Relaxed point defects in BaTe2O6 (Cmcm)

Each is one defect in a periodic cell, named by the atoms that it adds and removes. Nearby atoms may have rearranged, and its site needn't be the most stable one. Unless it was free, the lattice is the bulk crystal's, which may come from another functional.

W in place of one Te atom (Ba8O48Te15W), loosely relaxed in r2SCAN:
72
Lattice="2.7991 -6.435 7.3631 2.7991 -6.435 -7.3631 8.3972 6.435 0" pbc="T T T"
O 4.158 -5.107 -7.035
Te 5.587 -5.335 -5.538
O 5.61 -3.505 -5.488
Ba 8.369 -2.821 -5.507
O 11.217 -0.514 -5.525
O 4.124 -5.084 -4.009
O 7.078 -5.093 -4.01
O 9.874 1.346 -4.007
Te 2.805 -6.433 -3.67
Te 5.598 -0.003 -3.683
O 4.121 -7.791 -3.352
O 4.286 -1.355 -3.357
O 9.877 -1.346 -3.359
O 7.079 -7.792 -3.345
O 6.926 -1.349 -3.35
Ba 5.601 -3.625 -1.87
O 2.813 -2.935 -1.886
Ba 8.391 2.827 -1.867
O 5.599 -9.365 -1.831
Te 5.601 -7.536 -1.837
O 2.807 -5.829 -1.837
O 8.397 -5.834 -1.839
Ba 11.168 -3.613 -1.842
O 8.401 -2.917 -1.849
Te 2.795 -1.105 -1.839
Te 8.392 -1.088 -1.843
O 5.587 0.598 -1.841
O 4.114 -7.792 -0.332
O 7.071 -7.786 -0.324
O 9.711 -7.801 -0.339
O 4.271 -1.355 -0.324
O 6.917 -1.351 -0.343
O 1.348 -1.338 -0.347
O 9.87 -1.346 -0.337
Te 8.399 -6.44 -0.001
Te 5.595 -0.001 -0.002
Te 11.195 -0.001 -0.002
O 4.123 -5.091 0.334
O 7.08 -5.089 0.341
O 9.724 -5.087 0.321
O 12.655 -5.099 0.348
O 6.921 1.347 0.325
O 4.28 1.357 0.333
O 9.88 1.356 0.329
O 8.416 -7.039 1.838
Te 5.602 -5.351 1.839
Te 11.199 -5.331 1.838
O 5.595 -3.522 1.844
Ba 2.825 -2.819 1.838
O 5.603 -0.607 1.837
O 11.183 -0.608 1.834
Te 8.392 1.098 1.835
O 8.397 2.927 1.831
Ba 5.598 -9.268 1.867
O 11.18 -3.502 1.88
Ba 8.39 -2.816 1.858
O 7.07 -5.092 3.346
O 6.919 1.354 3.344
O 4.118 -5.09 3.351
O 9.71 -5.086 3.353
O 9.873 1.353 3.356
Te 5.597 0 3.68
Te 11.191 -0.003 3.665
O 4.116 -7.786 4.004
O 6.921 -1.344 4.008
O 9.869 -1.349 4.01
O 2.795 -5.922 5.523
Ba 5.612 -3.621 5.511
O 8.386 -2.935 5.484
Te 8.396 -1.105 5.527
O 9.844 -1.332 7.032
W 11.191 -0.005 7.359

W in place of one Te atom (Ba8O48Te15W, charge +2), loosely relaxed in r2SCAN:
72
Lattice="2.7991 -6.435 7.3631 2.7991 -6.435 -7.3631 8.3972 6.435 0" pbc="T T T"
O 4.131 -5.093 -7.04
Te 5.629 -5.339 -5.525
O 5.592 -3.511 -5.533
Ba 8.427 -2.822 -5.527
O 11.259 -0.604 -5.522
O 7.134 -5.037 -4.065
O 4.132 -5.086 -4.007
O 9.859 1.332 -4.011
Te 2.809 -6.428 -3.67
Te 8.399 -6.426 -3.668
O 7.008 -7.722 -3.441
O 4.282 -1.38 -3.353
O 6.939 -1.328 -3.389
O 4.116 -7.793 -3.336
O 9.891 -1.338 -3.342
Ba 5.631 -3.601 -2.03
O 5.63 -9.366 -1.866
Te 5.599 -7.541 -1.863
Ba 11.199 -3.618 -1.861
O 8.393 -2.921 -1.885
Te 8.385 -1.094 -1.868
O 5.471 0.621 -1.886
O 2.886 -5.824 -1.798
O 8.223 -5.815 -1.793
O 2.83 -2.937 -1.816
Te 2.806 -1.113 -1.818
Ba 8.393 2.815 -1.821
O 6.865 -1.377 -0.418
O 4.11 -7.838 -0.326
O 7.063 -7.806 -0.31
O 9.724 -7.766 -0.303
O 1.319 -1.365 -0.343
O 9.846 -1.358 -0.345
O 4.226 -1.3 -0.254
Te 8.369 -6.466 0.021
Te 11.201 -0.066 0.011
Te 5.607 0.006 -0.012
O 12.658 -5.107 0.322
O 6.993 1.314 0.258
O 9.613 -5.064 0.364
O 4.326 1.385 0.368
O 9.985 1.354 0.381
O 4.287 -5.275 0.507
O 6.918 -5.188 0.511
Ba 5.601 -9.309 1.839
O 8.366 -7.085 1.842
Te 11.185 -5.358 1.836
W 5.585 -4.896 1.847
O 11.198 -3.534 1.832
Ba 2.536 -2.673 1.845
Ba 8.638 -2.695 1.829
O 11.101 -0.707 1.838
O 5.776 -0.527 1.842
Te 8.407 1.071 1.844
O 8.382 2.895 1.849
O 5.53 -3.182 1.854
O 4.273 -5.275 3.169
O 6.903 -5.207 3.191
O 9.605 -5.058 3.299
O 9.979 1.346 3.31
O 7.003 1.3 3.444
Te 8.377 -6.467 3.662
Te 11.198 -0.075 3.668
O 4.113 -7.841 4.001
O 9.843 -1.368 4.02
O 6.845 -1.381 4.118
O 2.89 -5.835 5.477
Te 8.377 -1.098 5.546
O 8.387 -2.924 5.571
Ba 5.622 -3.599 5.718
O 9.89 -1.343 7.024
Te 2.809 -6.434 7.35

W in place of one Te atom (Ba8O48Te15W, charge -2), loosely relaxed in r2SCAN:
72
Lattice="2.7991 -6.435 7.3631 2.7991 -6.435 -7.3631 8.3972 6.435 0" pbc="T T T"
O 4.146 -5.083 -7.038
Ba 8.333 -2.794 -5.554
Te 5.603 -5.342 -5.518
O 5.588 -3.51 -5.511
O 11.292 -0.566 -5.51
O 7.096 -5.047 -4.073
O 4.173 -5.085 -3.982
O 9.926 1.338 -3.907
Te 2.835 -6.429 -3.641
O 4.117 -7.793 -3.359
O 7.066 -7.733 -3.393
O 4.251 -1.381 -3.358
O 9.882 -1.343 -3.373
O 6.866 -1.373 -3.224
O 5.531 -9.436 -1.982
O 8.425 -5.818 -1.907
Ba 5.602 -3.563 -1.914
Ba 11.188 -3.622 -1.887
O 8.396 -2.919 -1.874
Te 2.716 -1.173 -1.881
Te 8.398 -1.084 -1.864
O 5.368 0.624 -1.888
Te 5.681 -7.626 -1.784
O 2.993 -5.85 -1.785
Ba 8.372 2.802 -1.822
O 2.873 -2.985 -1.688
O 7.124 -8.071 -0.463
O 9.918 -1.401 -0.463
O 6.921 -1.293 -0.384
O 4.139 -7.836 -0.294
O 9.708 -7.727 -0.347
O 1.259 -1.357 -0.342
O 4.258 -1.328 -0.27
Te 8.326 -6.448 0.049
Te 13.973 -6.397 0.017
Te 11.213 -0.055 0.025
Te 5.567 0.018 -0.031
O 6.859 1.374 0.227
O 9.87 1.295 0.257
O 4.25 1.378 0.349
O 9.836 -5.015 0.398
O 12.681 -5.026 0.424
O 4.076 -5.082 0.543
O 6.547 -3.985 0.666
O 8.33 2.95 1.637
O 5.636 -6.727 1.824
Te 11.17 -5.339 1.848
W 5.599 -4.963 1.829
Ba 2.517 -2.693 1.835
Ba 8.709 -2.668 1.832
O 10.886 -0.75 1.767
O 5.652 -0.585 1.824
Te 8.398 1.12 1.825
Ba 5.593 -9.317 1.893
O 8.685 -7.163 1.922
O 11.241 -3.515 2.047
O 4.659 -4.008 3.016
O 7.111 -5.052 3.156
O 6.932 1.401 3.294
O 9.754 1.43 3.261
O 9.718 -5.123 3.433
Te 2.856 -6.435 3.64
Te 8.369 -6.464 3.659
Te 5.613 0.03 3.659
O 6.958 -1.321 3.98
O 9.883 -1.286 4.043
O 4.092 -8.043 4.147
O 8.406 -2.862 5.544
Te 8.387 -1.031 5.532
O 2.717 -5.823 5.584
Ba 5.674 -3.607 5.577
O 9.79 -1.273 7.116

W in place of one Te atom (Ba8O48Te15W, charge -1, atomic moments summing to 0.9 μB), loosely relaxed in r2SCAN:
72
Lattice="2.7991 -6.435 7.3631 2.7991 -6.435 -7.3631 8.3972 6.435 0" pbc="T T T"
O 4.019 -4.998 -6.891
Te 5.54 -5.286 -5.523
Ba 8.389 -2.784 -5.493
O 10.971 -0.488 -5.521
O 5.646 -3.463 -5.445
O 4.054 -5.04 -4.054
O 7.03 -5.109 -3.929
O 9.805 1.346 -3.926
Te 8.389 -6.423 -3.688
Te 11.156 0.019 -3.675
O 4.132 -7.727 -3.45
O 7.113 -7.815 -3.313
O 4.224 -1.474 -3.266
O 7.016 -1.415 -3.344
O 9.889 -1.379 -3.284
O 5.536 -9.363 -1.888
Te 5.6 -7.535 -1.866
Te 2.846 -1.132 -1.852
Ba 8.338 2.76 -1.871
O 2.882 -5.833 -1.843
O 8.505 -5.843 -1.847
Ba 5.606 -3.629 -1.81
Ba 11.166 -3.617 -1.799
Te 8.391 -1.101 -1.836
O 5.736 0.66 -1.791
O 2.671 -2.946 -1.718
O 8.389 -2.932 -1.71
O 7.098 -7.834 -0.436
O 4.344 -1.357 -0.414
O 9.927 -1.361 -0.359
O 9.767 -7.786 -0.327
O 4.167 -7.739 -0.294
O 6.97 -1.266 -0.227
O 1.447 -1.182 -0.095
Te 8.401 -6.462 -0.024
Te 2.797 -6.419 -0.005
W 0.005 -0.003 0
Te 5.595 0.049 0.011
O 12.552 -5.206 0.151
O 7.043 -5.132 0.252
O 9.821 1.332 0.285
O 4.211 1.358 0.279
O 9.677 -5.069 0.368
O 4.071 -5.047 0.35
O 6.878 1.434 0.448
O 5.608 -3.484 1.73
O 11.281 -3.47 1.741
Ba 5.622 -9.197 1.832
O 8.305 -7.072 1.781
Te 5.609 -5.315 1.838
Te 11.172 -5.296 1.809
Ba 2.841 -2.792 1.784
Ba 8.414 -2.801 1.785
O 5.443 -0.568 1.835
O 11.101 -0.572 1.832
Te 8.388 1.126 1.862
O 8.46 2.952 1.898
O 4.097 -5.034 3.285
O 9.751 -4.974 3.255
O 6.874 1.398 3.308
O 6.976 -5.02 3.354
O 9.852 1.302 3.46
Te 2.836 -6.436 3.666
Te 8.407 -6.424 3.676
O 4.197 -7.756 3.898
O 6.956 -1.298 3.914
O 9.948 -1.384 4.048
O 8.35 -2.947 5.422
O 3.011 -5.947 5.526
Ba 5.6 -3.618 5.476
Te 8.444 -1.125 5.502
O 9.957 -1.408 6.893

W in place of one Te atom (Ba8O48Te15W, charge +1, atomic moments summing to 0.8 μB), loosely relaxed in r2SCAN:
72
Lattice="2.7991 -6.435 7.3631 2.7991 -6.435 -7.3631 8.3972 6.435 0" pbc="T T T"
O 4.198 -5.115 -6.963
Te 5.564 -5.162 -5.546
O 5.617 -3.357 -5.466
Ba 8.399 -2.778 -5.512
O 11.259 -0.575 -5.515
O 4.173 -5.127 -4.046
O 6.979 -5.147 -4.025
O 9.925 1.328 -4.03
Te 5.614 0.004 -3.682
Te 11.212 -0.044 -3.671
O 9.861 -1.359 -3.362
O 4.245 -1.313 -3.433
O 4.131 -7.815 -3.333
O 7.103 -7.835 -3.307
O 6.882 -1.375 -3.276
O 2.842 -5.83 -1.855
O 8.356 -5.83 -1.863
O 2.819 -2.944 -1.932
Te 2.813 -1.119 -1.889
Ba 8.415 2.815 -1.928
O 5.613 -9.379 -1.776
Te 5.606 -7.551 -1.797
Ba 5.606 -3.62 -1.812
Ba 11.181 -3.61 -1.843
O 8.4 -2.925 -1.814
Te 8.389 -1.098 -1.827
O 5.489 0.594 -1.824
O 9.673 -7.819 -0.418
O 4.271 -1.379 -0.354
O 4.123 -7.779 -0.315
O 7.042 -7.745 -0.258
O 1.37 -1.326 -0.342
O 6.93 -1.339 -0.303
O 9.886 -1.34 -0.345
Te 2.8 -6.422 -0.005
Te 8.415 -6.431 -0.006
Te 5.573 -0.027 0.004
W 8.377 6.344 0.001
O 4.12 -5.077 0.335
O 9.783 -5.108 0.268
O 6.861 1.347 0.34
O 9.859 1.355 0.315
O 7.118 -5.065 0.363
O 12.73 -5.103 0.408
O 4.219 1.332 0.373
Ba 5.526 -9.231 1.828
O 8.571 -7.004 1.836
Te 5.623 -5.334 1.838
Te 11.228 -5.325 1.831
O 5.596 -3.509 1.844
Ba 2.833 -2.836 1.834
Ba 8.431 -2.835 1.819
O 5.48 -0.632 1.838
O 11.175 -0.589 1.834
Te 8.375 1.117 1.819
O 8.373 2.939 1.831
O 11.181 -3.502 1.901
O 7.119 -5.065 3.303
O 6.838 1.356 3.301
O 4.121 -5.086 3.367
O 9.776 -5.118 3.42
O 9.853 1.349 3.361
Te 5.569 -0.025 3.669
Te 11.187 0.009 3.669
O 4.108 -7.782 4
O 6.951 -1.33 3.958
O 9.872 -1.347 4.008
Ba 5.611 -3.633 5.466
O 8.396 -2.947 5.471
Te 8.362 -1.124 5.47
O 2.788 -5.933 5.555
O 9.821 -1.324 7.085
